Relaxed structures from a DFT study of these cases:
- an O vacancy with added N near the interface of amorphous Al2O3 on amorphous InGaZnO4
- an O vacancy near the interface of amorphous Al2O3 on amorphous InGaZnO4

They can include metastable forms and reference structures, such as a clean host or a free molecule. Learned potentials proposed many of the starting structures, and made any amorphous part.

A periodic cell (Al52Ga20In20NO157Zn20, charge +1), relaxed in r2SCAN:
270
Lattice="11 0 0 0 11 0 0 0 25.6374" pbc="T T T"
O 7.589 9.489 0.247
Ga 8.29 3.743 0.332
O 0.279 9.922 0.256
In 2.576 3.957 0.516
O 5.706 7.188 0.65
Zn 6.92 0.252 0.674
Zn 3.555 0.542 0.684
Ga 5.702 5.308 1.092
O 8.979 5.322 1.083
In 3.585 7.521 1.093
O 1.399 7.722 1.134
In 9.422 9.094 1.095
O 5.878 3.233 1.19
In 10.959 6.142 1.161
O 3.848 5.393 1.336
O 3.1 2.204 1.642
O 9.072 2.655 1.632
O 3.363 9.808 1.596
Zn 10.977 2.891 1.66
O 0.409 0.97 1.768
Zn 1.487 9.646 1.843
O 0.936 4.469 2.18
O 5.824 0.288 2.336
O 9.676 7.519 2.546
Ga 5.827 2.108 2.583
O 8.836 10.562 2.56
O 6.422 5.567 2.874
Zn 8.47 5.788 2.944
Ga 10.41 0.3 3.149
O 4.351 7.713 3.099
Ga 2.882 2.021 3.439
Zn 8.876 2.843 3.545
O 0.442 9.714 3.506
In 4.337 9.893 3.476
O 1.116 6.712 3.706
O 7.17 2.066 3.857
O 4.629 2.689 3.897
Zn 5.021 4.701 3.984
Ga 1.368 4.866 3.968
Ga 10.785 7.957 3.97
O 2.961 0.36 4.17
In 7.467 10.927 4.238
O 9.356 4.542 4.253
Zn 2.93 7.124 4.292
In 6.09 7.345 4.307
O 1.661 2.997 4.351
O 6.084 9.414 4.477
O 10.11 1.447 4.554
O 3.236 5.185 4.576
O 7.971 6.922 5.045
Zn 1.651 10.172 5.018
O 3.024 8.839 5.148
Ga 5.766 2.417 5.505
O 6.198 4.233 5.546
Zn 0.137 2.896 5.641
O 8.811 10.1 5.653
O 10.719 8.11 5.767
O 0.856 4.873 5.884
O 6.685 0.937 6.031
In 8.301 5 5.962
O 5.098 6.811 6.124
In 2.808 4.038 6.367
O 4.164 2.325 6.569
In 9.833 0.514 6.725
Zn 0.329 6.506 6.718
In 8.745 8.235 6.663
O 0.914 10.736 6.731
In 3.95 8.291 6.947
Zn 2.771 0.896 7.051
O 9.747 2.616 7.081
O 1.525 2.514 7.159
Zn 5.669 5.36 7.348
O 4.231 10.385 7.345
O 9.45 6.257 7.381
O 1.825 7.622 7.584
In 6.419 10.838 7.741
O 7.453 4.423 7.804
O 7.035 8.821 7.808
Ga 0.863 9.223 7.821
O 4.003 4.498 8.059
O 8.453 0.419 8.399
In 8.086 2.567 8.546
Ga 4.385 2.686 8.517
O 10.158 8.913 8.454
O 6.062 1.89 8.642
In 0.265 3.061 8.751
Zn 8.559 5.525 9.008
O 3.314 1.159 9.079
O 4.221 8.305 9.081
Ga 3.874 10.201 9.229
O 5.933 6.083 9.251
O 1.961 9.727 9.31
O 10.936 1.094 9.405
Zn 2.239 7.571 9.559
In 6.32 8.12 9.622
O 9.491 3.851 9.655
Zn 1.627 0.515 9.999
O 1.686 3.906 10.008
Ga 9.992 7.925 10.03
O 5.636 10.428 9.965
Ga 4.659 5.245 10.248
O 8.312 7.093 10.169
In 9.373 0.185 10.404
O 4.529 3.368 10.393
O 0.469 6.911 10.363
Zn 6.013 1.425 10.551
O 7.939 1.738 10.725
O 3.166 6.343 10.739
Ga 2.852 2.994 11.176
O 9.732 9.325 11.248
O 2.192 1.353 11.63
In 1.208 5.319 11.585
In 9.226 3.052 11.691
O 3.39 9.303 11.769
Zn 7.467 6.403 11.881
Ga 4.208 7.473 11.917
O 5.398 5.882 11.967
O 5.921 8.403 11.963
Zn 5.088 10.251 12.149
O 5.141 1.177 12.242
O 0.095 3.501 12.289
O 8.109 4.678 12.343
O 10.089 0.883 12.41
O 2.813 4.146 12.605
Ga 0.867 1.222 12.866
Ga 9.801 8.889 13.041
O 8.287 7.761 13.221
Ga 2.285 9.102 13.262
Zn 4.34 4.955 13.385
O 0.544 8.246 13.382
O 3.262 7.325 13.466
O 0.437 5.585 13.552
Ga 5.519 2.045 13.705
Ga 6.678 8.452 13.789
O 1.497 10.736 13.828
O 5.938 3.755 13.885
O 8.532 2.56 14.05
Al 7.674 4.286 13.986
O 6.282 10.225 14.03
Al 0.067 3.924 14.073
O 0.626 2.202 14.4
Al 0.604 6.935 14.589
O 9.523 9.883 14.567
N 9.291 3.732 14.805
In 9.601 0.921 14.863
O 7.356 5.708 15.001
O 3.086 9.232 15.057
O 5.686 7.66 15.244
O 4.123 5.68 15.291
Al 3.616 7.517 15.283
O 5.315 1.465 15.418
O 10.19 7.205 15.606
Al 1.925 10.443 15.578
Al 6.227 10.925 15.648
O 1.957 6.743 15.655
O 3.063 3.356 15.757
O 0.707 4.231 15.868
Al 5.775 5.791 15.887
Al 2.44 5.026 16.014
Al 8.601 6.503 16.045
Al 1.361 2.487 16.086
Al 9.843 8.94 16.069
O 7.864 0.323 16.201
O 2.226 0.982 16.298
O 8.178 8.262 16.347
O 0.454 9.697 16.353
Al 4.563 2.786 16.47
O 10.5 1.849 16.611
Al 9.626 3.465 16.729
O 5.711 4.143 16.751
O 5.526 9.777 16.785
Al 6.517 8.263 16.952
O 8.854 5.114 17.14
O 7.974 2.78 17.326
O 3.932 7.66 17.263
O 6.629 6.426 17.386
Al 7.219 4.327 17.657
O 2.729 10.165 17.706
Al 7.867 1.103 17.801
O 2.483 5.2 17.793
Al 4.185 9.307 17.845
O 4.266 1.957 17.96
O 1.522 2.604 18.034
Al 0.989 9.594 18.072
Al 2.607 1.041 18.158
Al 2.718 6.86 18.318
O 10.274 3.521 18.494
O 1.359 7.94 18.516
O 10.183 9.099 18.542
O 6.442 0.51 18.648
Al 10.853 1.787 18.642
Al 1.15 4.305 18.662
O 6.748 8.522 18.722
O 0.866 0.222 18.818
O 9.294 0.798 18.783
O 0.103 5.741 18.866
Al 9.444 5.051 19.236
Al 7.195 6.806 19.17
O 7.453 4.765 19.346
O 8.939 6.838 19.301
Al 10.697 7.438 19.259
Al 5.096 1.512 19.5
O 4.538 9.336 19.633
Al 9.463 10.283 19.671
Al 6.361 9.969 19.821
O 3.313 0.885 19.901
O 3.44 6.728 19.931
O 1.873 4.246 20.347
O 0.44 1.932 20.434
O 5.932 6.398 20.353
O 5.984 2.807 20.456
O 7.979 10.171 20.528
Al 0.967 0.21 20.718
Al 6.137 4.632 20.814
Al 4.825 7.765 20.751
O 2.046 9.754 20.838
O 5.549 0.356 20.892
O 9.765 4.72 20.954
O 0.106 7.474 20.987
Al 3.736 10.461 20.961
Al 2.94 5.481 21.071
O 10.442 10.373 21.086
Al 1.289 3 21.49
O 6.186 8.783 21.462
O 4.368 4.576 21.639
Al 6.595 1.665 21.835
Al 0.05 5.792 21.833
Al 1.648 8.181 21.781
O 3.6 8.254 22.009
O 1.818 6.289 22.165
Al 7.577 9.615 22.158
O 8.262 2.348 22.258
O 7.184 4.868 22.309
Al 8.866 4.203 22.409
O 0.998 0.489 22.526
O 2.688 2.469 22.51
O 0.43 3.984 22.645
O 3.852 10.931 22.767
Al 4.136 3.383 22.935
Al 10.602 10.255 22.881
O 6.972 0.108 23.011
O 9.055 9.086 23
O 5.606 2.415 23.132
O 9.779 5.956 23.099
Al 2.462 0.865 23.319
O 0.76 8.869 23.28
O 5.021 6.445 23.58
Al 4.146 7.917 23.641
Al 6.575 5.771 23.723
Al 5.337 10.837 23.749
Al 9.276 7.475 23.785
Al 8.713 1.736 23.882
O 10.002 0.538 24.192
O 9.313 3.549 24.211
O 7.576 7.178 24.203
Al 0.101 3.936 24.346
O 5.369 9.13 24.255
O 4.06 3.49 24.701
O 2.833 8.06 24.771
O 2.142 0.54 24.978
Al 5.717 2.663 25.031
Al 1.048 8.405 25.023
O 6.689 4.611 25.1
O 5.192 0.825 25.227
O 7.504 1.958 25.184
O 1.006 5.153 25.213
O 10.269 7.677 25.244
Al 6.568 8.239 25.22
O 0.573 2.579 25.363
Al 0.441 0.75 25.529

A periodic cell (Al52Ga20In20NO157Zn20, charge +2, net moment 1 μB), relaxed in r2SCAN:
270
Lattice="11 0 0 0 11 0 0 0 25.6374" pbc="T T T"
Ga 8.278 3.721 0.108
O 7.59 9.459 0.211
O 0.296 9.895 0.222
In 2.607 3.971 0.491
Zn 3.534 0.556 0.716
O 5.735 7.176 0.66
Zn 6.861 0.144 0.758
In 9.43 9.087 1.048
Ga 5.705 5.293 1.091
In 3.618 7.534 1.083
O 1.431 7.72 1.139
O 5.816 3.217 1.167
O 9.001 5.209 1.163
In 0.021 6.146 1.237
O 3.856 5.4 1.323
Zn 0.113 2.876 1.619
O 9.154 3.012 1.621
O 3.352 9.815 1.606
O 0.276 0.961 1.692
O 3.019 2.219 1.66
Zn 1.476 9.64 1.831
O 0.955 4.471 2.216
O 5.765 0.288 2.385
O 8.763 10.598 2.441
O 9.646 7.509 2.526
Ga 5.829 2.128 2.583
O 6.411 5.552 2.868
Zn 8.434 5.844 3.039
Ga 10.34 0.272 3.102
O 4.317 7.706 3.096
Ga 2.861 2.053 3.471
O 0.389 9.719 3.475
In 4.261 9.89 3.513
Zn 8.91 2.903 3.58
O 7.257 2.047 3.723
O 1.052 6.716 3.685
O 4.626 2.689 3.899
Zn 4.997 4.714 3.991
Ga 1.352 4.879 4.007
Ga 10.733 7.972 3.974
In 7.366 10.923 4.139
O 2.89 0.376 4.158
O 9.389 4.587 4.285
Zn 2.876 7.127 4.26
In 6.034 7.34 4.309
O 1.643 3.022 4.398
O 10.127 1.481 4.467
O 6.014 9.403 4.504
O 3.216 5.204 4.589
O 7.937 6.902 4.991
Zn 1.585 10.204 5.027
O 2.941 8.845 5.111
O 6.199 4.231 5.518
O 8.778 10.087 5.466
Ga 5.669 2.454 5.553
Zn 0.142 2.977 5.692
O 10.65 8.14 5.767
O 6.583 0.941 5.919
O 0.858 4.945 5.923
In 8.295 4.997 5.99
O 5.058 6.842 6.132
In 2.782 4.106 6.442
In 9.762 0.581 6.479
O 4.108 2.371 6.608
In 8.666 8.265 6.592
O 0.817 10.784 6.714
Zn 0.282 6.565 6.761
In 3.873 8.325 6.918
O 9.691 2.67 6.996
Zn 2.707 0.962 7.099
O 1.477 2.558 7.198
O 4.135 10.433 7.284
Zn 5.658 5.434 7.382
O 9.394 6.33 7.398
O 1.743 7.718 7.591
In 6.339 10.847 7.642
O 7.406 4.458 7.801
O 7.03 8.84 7.783
Ga 0.804 9.323 7.874
O 8.417 0.443 8.126
O 4.024 4.547 8.067
In 8.066 2.575 8.495
O 6.061 1.892 8.627
Ga 4.398 2.734 8.573
O 10.1 9.081 8.591
In 0.235 3.079 8.822
Zn 8.504 5.547 9.029
O 4.187 8.361 9.028
O 3.313 1.192 9.116
Ga 3.866 10.26 9.191
O 5.944 6.145 9.276
O 1.944 9.796 9.324
O 10.918 1.146 9.546
O 9.41 3.833 9.625
Zn 2.274 7.667 9.559
In 6.294 8.185 9.643
O 5.684 10.411 9.8
O 1.766 3.914 9.93
In 9.332 10.936 9.966
Zn 1.619 0.537 10.102
Ga 9.985 7.925 10.094
O 8.319 7.095 10.222
Ga 4.695 5.289 10.308
O 0.501 6.967 10.312
O 4.558 3.418 10.396
Zn 6.097 1.284 10.541
O 8.049 1.521 10.585
O 3.212 6.435 10.733
Ga 2.88 2.998 11.176
O 9.76 9.381 11.279
In 1.283 5.39 11.478
O 2.186 1.385 11.693
In 9.201 2.872 11.671
O 3.372 9.35 11.827
Zn 7.506 6.307 11.935
O 0.028 3.68 12.032
O 5.441 5.931 11.998
Ga 4.233 7.52 11.961
O 5.898 8.498 11.953
O 5.224 1.207 12.231
O 8.146 4.559 12.406
Zn 4.997 10.32 12.361
O 2.823 4.253 12.494
O 10.123 1.146 12.772
Ga 0.962 1.233 13.045
Ga 9.79 8.886 13.058
O 8.284 7.727 13.2
Ga 2.281 9.103 13.319
Zn 4.297 4.957 13.42
O 0.544 8.251 13.392
O 3.285 7.332 13.504
O 0.645 5.601 13.558
Ga 5.878 2.021 13.694
O 7.759 2.24 13.819
Al 0.199 3.95 13.762
Ga 6.685 8.443 13.767
O 1.494 10.724 13.923
O 5.789 3.833 13.956
Al 7.595 4.087 14.005
O 6.247 10.199 14.068
O 1.141 2.577 14.256
O 9.472 9.89 14.545
Al 0.645 6.943 14.608
In 9.235 0.983 14.723
N 9.56 3.848 14.719
O 7.445 5.561 15.034
O 3.093 9.222 15.102
O 5.746 7.611 15.232
Al 3.638 7.507 15.327
O 5.295 1.451 15.387
O 4.125 5.696 15.363
O 10.192 7.197 15.556
O 1.961 6.756 15.722
Al 1.921 10.418 15.668
Al 6.159 10.924 15.677
O 3.048 3.405 15.872
Al 5.815 5.711 15.863
Al 1.378 2.524 16.045
Al 9.833 8.941 16.008
Al 2.465 5.06 16.112
Al 8.632 6.475 16.05
O 7.81 0.279 16.222
O 10.466 1.921 16.222
O 2.18 0.992 16.322
O 0.639 4.248 16.251
Al 4.577 2.759 16.434
O 8.202 8.233 16.364
O 0.434 9.655 16.393
Al 9.818 3.547 16.751
O 5.745 4.094 16.774
O 5.519 9.749 16.809
Al 6.527 8.234 16.943
O 8.074 2.777 17.243
O 8.917 5.113 17.173
O 3.956 7.663 17.296
O 6.662 6.396 17.373
Al 7.28 4.289 17.63
O 2.706 10.152 17.698
Al 7.906 1.121 17.779
O 4.264 1.913 17.935
O 2.548 5.213 17.878
Al 4.178 9.31 17.86
O 1.479 2.539 18.103
Al 0.961 9.565 18.113
Al 2.603 1.031 18.162
Al 2.752 6.876 18.359
O 10.266 3.451 18.554
Al 1.158 4.301 18.608
O 1.374 7.92 18.559
O 10.198 9.067 18.615
O 6.486 0.528 18.662
O 6.774 8.508 18.722
O 9.35 0.795 18.753
Al 10.899 1.789 18.849
O 0.868 0.19 18.897
O 0.095 5.704 18.889
Al 7.218 6.791 19.149
O 7.473 4.717 19.336
Al 9.446 5.013 19.278
Al 10.703 7.404 19.287
O 8.948 6.801 19.36
Al 5.095 1.488 19.472
O 4.571 9.342 19.643
Al 9.493 10.281 19.68
Al 6.397 9.968 19.805
O 3.354 0.843 19.907
O 3.483 6.74 19.964
O 1.892 4.233 20.332
O 5.958 2.812 20.424
O 5.969 6.391 20.353
O 8.003 10.184 20.534
O 0.456 1.889 20.569
Al 0.986 0.158 20.788
Al 6.153 4.629 20.778
Al 4.865 7.758 20.755
O 5.606 0.354 20.923
O 2.063 9.719 20.863
O 9.782 4.649 20.991
O 0.137 7.434 21.002
Al 3.752 10.418 20.983
Al 2.968 5.461 21.058
O 10.44 10.358 21.123
Al 1.343 3.021 21.508
O 6.218 8.78 21.478
O 4.392 4.558 21.644
Al 6.569 1.709 21.756
Al 0.088 5.759 21.846
Al 1.676 8.134 21.783
O 3.644 8.279 22.008
Al 7.625 9.575 22.145
O 1.875 6.278 22.17
O 8.234 2.283 22.254
O 7.186 4.817 22.295
Al 8.853 4.114 22.41
O 2.716 2.417 22.502
O 1.024 0.387 22.602
O 0.527 4.016 22.666
O 3.889 10.916 22.787
Al 4.154 3.347 22.916
Al 10.621 10.177 22.899
O 9.074 9.035 23.005
O 7.103 0.089 23.11
O 5.609 2.34 23.134
O 9.848 5.965 23.102
Al 2.489 0.835 23.344
O 0.762 8.785 23.291
O 5.052 6.456 23.585
Al 4.168 7.922 23.633
Al 6.592 5.752 23.687
Al 8.46 1.342 23.776
Al 9.316 7.441 23.791
Al 5.374 10.834 23.757
O 9.943 0.438 24.174
O 9.31 3.653 24.166
O 7.613 7.126 24.212
O 5.4 9.124 24.245
Al 0.086 3.959 24.334
O 4.069 3.46 24.68
O 2.861 8.054 24.773
O 2.148 0.552 25.005
Al 5.694 2.616 25.043
Al 1.071 8.365 25.025
O 6.684 4.605 25.085
O 7.523 1.939 25.198
Al 6.582 8.195 25.189
O 5.208 0.791 25.259
O 0.525 2.557 25.308
O 1.004 5.137 25.261
O 10.271 7.625 25.288
Al 0.405 0.732 25.462

A periodic cell (Al52Ga20In20NO157Zn20, charge +3), relaxed in r2SCAN:
270
Lattice="11 0 0 0 11 0 0 0 25.6374" pbc="T T T"
Ga 8.324 3.77 0.347
O 7.609 9.509 0.254
O 0.312 9.948 0.255
In 2.613 3.983 0.537
O 5.709 7.198 0.629
Zn 3.606 0.572 0.739
Zn 7.025 0.283 0.783
Ga 5.729 5.328 1.09
O 8.996 5.357 1.094
In 3.61 7.546 1.111
In 9.445 9.131 1.079
O 5.928 3.278 1.203
In 10.978 6.182 1.207
O 1.435 7.754 1.168
O 3.878 5.409 1.382
O 9.129 2.692 1.641
O 3.151 2.24 1.695
Zn 0.03 2.937 1.683
O 3.35 9.872 1.676
O 0.444 1.006 1.775
Zn 1.474 9.681 1.867
O 0.959 4.525 2.214
O 5.827 0.343 2.417
O 8.759 10.682 2.446
Ga 5.776 2.181 2.602
O 9.647 7.589 2.561
O 6.421 5.628 2.877
Zn 8.457 5.866 2.935
Ga 10.336 0.374 3.079
O 4.32 7.752 3.12
Ga 2.861 2.087 3.485
Zn 8.847 2.953 3.521
O 0.362 9.788 3.496
In 4.259 9.946 3.563
O 1.028 6.768 3.762
O 7.147 2.183 3.854
O 4.601 2.783 3.925
Zn 4.965 4.794 3.947
Ga 1.335 4.929 4.008
Ga 10.717 8.043 4.006
In 7.348 10.999 4.147
O 2.949 0.475 4.333
O 9.374 4.625 4.263
Zn 2.859 7.186 4.26
In 6.051 7.399 4.307
O 1.628 3.068 4.369
O 10.085 1.529 4.492
O 3.199 5.264 4.618
O 6.003 9.468 4.557
O 7.946 6.993 5.012
Zn 1.551 10.265 5.01
O 2.915 8.908 5.116
Ga 5.766 2.543 5.498
O 6.17 4.363 5.531
O 8.739 10.12 5.469
Zn 0.131 2.981 5.636
O 10.668 8.227 5.817
In 8.273 5.081 5.938
O 6.656 1.034 5.996
O 0.848 4.942 5.952
O 5.072 6.902 6.145
In 2.807 4.14 6.429
In 9.725 0.603 6.467
O 4.194 2.462 6.617
In 8.649 8.32 6.593
Zn 0.28 6.585 6.723
O 0.779 10.837 6.704
Zn 2.812 0.99 6.921
In 3.858 8.355 6.901
O 9.748 2.67 7.047
O 1.538 2.551 7.14
Zn 5.659 5.441 7.334
O 4.176 10.46 7.273
O 9.393 6.386 7.378
O 1.75 7.73 7.566
In 6.334 10.907 7.663
O 7.433 4.478 7.776
O 7.031 8.919 7.81
Ga 0.767 9.318 7.769
O 8.41 0.506 8.174
O 4.019 4.583 8.152
In 8.06 2.622 8.502
Ga 4.363 2.729 8.589
O 10.069 9.171 8.553
O 6.048 1.943 8.705
In 0.238 3.082 8.689
Zn 8.534 5.579 8.971
O 4.148 8.389 9.034
O 3.269 1.205 9.055
Ga 3.826 10.303 9.159
O 5.917 6.16 9.256
O 1.903 9.826 9.253
Zn 2.243 7.733 9.541
O 9.473 3.908 9.604
In 6.249 8.201 9.591
O 10.83 1.313 9.76
O 1.703 3.939 9.914
O 5.617 10.44 9.878
Zn 1.562 0.575 9.97
Ga 9.928 7.998 10.007
In 9.29 10.985 10.003
Ga 4.574 5.272 10.135
O 0.434 7.027 10.183
O 8.289 7.132 10.153
O 4.419 3.418 10.464
Zn 6.077 1.346 10.582
O 8.025 1.597 10.666
O 3.113 6.386 10.713
Ga 2.74 3.002 11.198
In 1.097 5.431 11.311
O 9.729 9.391 11.269
O 2.143 1.328 11.632
In 9.386 2.917 11.55
Zn 7.443 6.337 11.767
O 3.314 9.262 11.792
O 5.382 5.874 11.933
Ga 4.194 7.485 11.884
O 5.889 8.423 11.903
O 0.178 3.565 12.125
O 4.999 1.132 12.158
O 8.079 4.503 12.239
Zn 5.004 10.228 12.17
O 2.624 4.141 12.701
O 10.035 1.088 12.804
Ga 0.899 1.112 12.947
Ga 9.79 8.805 13.021
O 8.261 7.671 13.156
Zn 4.15 5.113 13.349
O 0.552 5.662 13.326
Ga 2.266 9.069 13.316
O 0.547 8.22 13.389
O 3.355 7.269 13.491
Ga 5.336 1.972 13.664
Al 1.001 3.979 13.69
Al 7.215 4.314 13.703
Ga 6.663 8.4 13.729
O 7.396 1.688 13.838
O 5.571 3.747 13.762
O 1.445 10.66 13.935
O 6.205 10.145 14.007
O 1.19 2.322 14.234
N 8.085 2.647 14.26
O 9.494 9.775 14.545
Al 0.663 6.843 14.553
In 9.511 0.823 14.836
O 7.341 5.581 14.885
O 3.118 9.227 15.073
O 4.141 5.681 15.335
Al 3.659 7.521 15.317
O 5.753 7.6 15.251
O 5.246 1.392 15.414
O 10.209 7.087 15.511
O 0.929 4.34 15.566
Al 6.199 10.868 15.61
O 2.001 6.777 15.666
Al 1.928 10.396 15.689
O 3.13 3.345 15.898
Al 5.794 5.738 15.883
Al 8.619 6.394 15.928
Al 1.411 2.545 15.998
Al 9.886 8.816 15.989
Al 2.537 5.052 16.053
O 7.851 0.233 16.192
O 10.493 2.042 16.239
O 8.241 8.145 16.337
O 2.123 0.974 16.393
O 0.429 9.623 16.427
Al 4.598 2.705 16.528
O 5.735 4.081 16.722
O 5.572 9.724 16.788
O 8.851 4.895 16.859
Al 6.579 8.211 16.945
Al 9.536 3.281 16.977
O 7.879 2.642 17.283
O 6.731 6.321 17.349
O 4.015 7.644 17.293
Al 7.227 4.274 17.629
O 2.728 10.103 17.699
Al 7.856 0.966 17.818
O 2.61 5.213 17.835
Al 4.233 9.303 17.862
O 4.25 1.892 18.026
O 1.404 2.647 18.082
Al 2.581 0.995 18.204
Al 0.988 9.52 18.159
Al 2.837 6.865 18.38
O 1.399 7.833 18.529
O 6.439 0.425 18.678
O 9.366 0.704 18.711
O 10.009 3.318 18.66
O 6.836 8.451 18.714
O 10.267 9.006 18.705
Al 1.401 4.315 18.766
O 0.903 0.212 18.881
Al 10.886 1.777 18.902
O 0.138 5.536 18.887
Al 7.274 6.735 19.148
O 7.527 4.672 19.321
O 9.021 6.686 19.258
Al 10.765 7.301 19.279
Al 9.483 4.907 19.407
Al 5.093 1.428 19.566
O 4.602 9.28 19.637
Al 9.525 10.234 19.725
Al 6.412 9.901 19.848
O 3.309 0.787 19.967
O 3.518 6.706 20.004
O 6.005 6.329 20.324
O 2.026 4.222 20.434
O 6.009 2.747 20.482
O 8.025 10.176 20.55
O 0.525 1.922 20.572
Al 1.063 0.171 20.793
Al 6.18 4.572 20.833
Al 4.927 7.714 20.786
O 2.048 9.665 20.823
O 5.585 0.287 20.937
O 0.161 7.355 21.008
Al 3.772 10.323 21.046
O 9.837 4.653 21.092
O 10.481 10.422 21.143
Al 3.046 5.487 21.183
O 6.293 8.719 21.453
Al 1.403 3.001 21.59
O 4.456 4.543 21.697
Al 1.67 8.146 21.808
Al 6.635 1.614 21.865
Al 0.131 5.754 21.958
O 3.697 8.355 21.998
O 1.922 6.317 22.247
Al 7.635 9.604 22.187
O 8.287 2.334 22.293
O 7.217 4.861 22.324
Al 8.864 4.165 22.49
O 1.1 0.415 22.589
O 2.776 2.427 22.567
O 0.599 4.035 22.725
O 3.915 10.906 22.83
Al 10.65 10.249 22.93
O 7.038 0.095 23.046
Al 4.211 3.35 22.986
O 9.111 9.079 23.028
O 5.656 2.358 23.178
O 9.846 5.941 23.194
O 0.785 8.829 23.296
Al 2.544 0.838 23.385
O 5.053 6.493 23.497
Al 6.593 5.795 23.719
Al 4.19 7.972 23.65
Al 9.318 7.473 23.829
Al 5.405 10.865 23.813
Al 8.745 1.716 23.913
O 10.059 0.554 24.212
O 9.369 3.539 24.225
O 7.607 7.189 24.213
O 5.422 9.149 24.27
Al 0.143 3.984 24.397
O 4.122 3.503 24.739
O 2.878 8.096 24.791
O 2.199 0.566 25.041
Al 1.087 8.414 25.049
Al 5.772 2.662 25.071
O 6.723 4.633 25.093
O 7.557 1.974 25.226
Al 6.606 8.253 25.232
O 5.256 0.834 25.304
O 1.043 5.202 25.265
O 10.303 7.696 25.286
O 0.639 2.619 25.39
Al 0.491 0.785 25.547
